Relaxed crystal structures

Be2OS (I-42d), relaxed in r2SCAN:
{"group": "I-42d", "cell": {"a": 4.351, "c": 8.629}, "sites": [["O", "4a", 0, 0, 0], ["S", "4b", 0, 0, 0.5], ["Be", "8d", 0.1773, 0.25, 0.125]]}

B2CS (Pmc21), relaxed in r2SCAN:
{"group": "Pmc2_1", "cell": {"a": 2.881, "b": 5.086, "c": 4.833}, "sites": [["B", "2a", 0, 0.2895, 0], ["S", "2a", 0, 0.3304, 0.4038], ["B", "2b", 0.5, 0.8723, 0.0612], ["C", "2b", 0.5, 0.8435, 0.4033]]}

Al2CS (Pmc21), relaxed in r2SCAN:
{"group": "Pmc2_1", "cell": {"a": 3.441, "b": 6.184, "c": 5.732}, "sites": [["Al", "2a", 0, 0.2862, 0], ["S", "2a", 0, 0.3369, 0.4145], ["Al", "2b", 0.5, 0.8785, 0.0756], ["C", "2b", 0.5, 0.8429, 0.4145]]}

Al2CS (Pna21), relaxed in r2SCAN:
{"group": "Pna2_1", "cell": {"a": 6.014, "b": 7.081, "c": 5.727}, "sites": [["S", "4a", 0.0832, 0.6245, 0.993], ["C", "4a", 0.0741, 0.126, -0.0069], ["Al", "4a", 0.0542, 0.0887, 0.33], ["Al", "4a", 0.1159, 0.662, 0.4091]]}

Al2CS (C222), relaxed in r2SCAN:
{"group": "C222", "cell": {"a": 5.045, "b": 14.535, "c": 4.976}, "sites": [["C", "2a", 0, 0, 0], ["S", "2c", 0.5, 0, 0.5], ["C", "4h", 0, 0.1654, 0.5], ["S", "4g", 0, 0.6686, 0], ["Al", "8l", 0.1832, 0.084, 0.2435], ["Al", "4k", 0.25, 0.25, 0.673]]}

HfH2S (Pmmn), relaxed in r2SCAN:
{"group": "Pmmn", "origin": 2, "cell": {"a": 3.436, "b": 4.792, "c": 5.197}, "sites": [["Hf", "2a", 0.25, 0.25, 0.2068], ["H", "4e", 0.25, 0.5293, 0.8988], ["S", "2b", 0.25, 0.75, 0.4206]]}

Al2CS (Pm), relaxed in r2SCAN:
{"group": "Pm", "cell": {"a": 6.183, "b": 3.442, "c": 8.808, "beta": 102.77}, "sites": [["Al", "1a", 0.962, 0, 0.023], ["Al", "1a", 0.819, 0, 0.3547], ["Al", "1a", 0.6156, 0, 0.683], ["C", "1a", 0.0681, 0, 0.2496], ["C", "1a", 0.8668, 0, 0.5817], ["C", "1a", 0.6514, 0, 0.9103], ["Al", "1b", 0.5411, 0.5, 0.9686], ["Al", "1b", 0.2192, 0.5, 0.3033], ["Al", "1b", 0.0121, 0.5, 0.6456], ["S", "1b", 0.5751, 0.5, 0.2443], ["S", "1b", 0.3647, 0.5, 0.5793], ["S", "1b", 0.1466, 0.5, 0.9182]]}

SiB2S (I-42d), relaxed in r2SCAN:
{"group": "I-42d", "cell": {"a": 4.605, "c": 9.1}, "sites": [["Si", "4a", 0, 0, 0], ["S", "4b", 0, 0, 0.5], ["B", "8d", 0.2639, 0.25, 0.125]]}
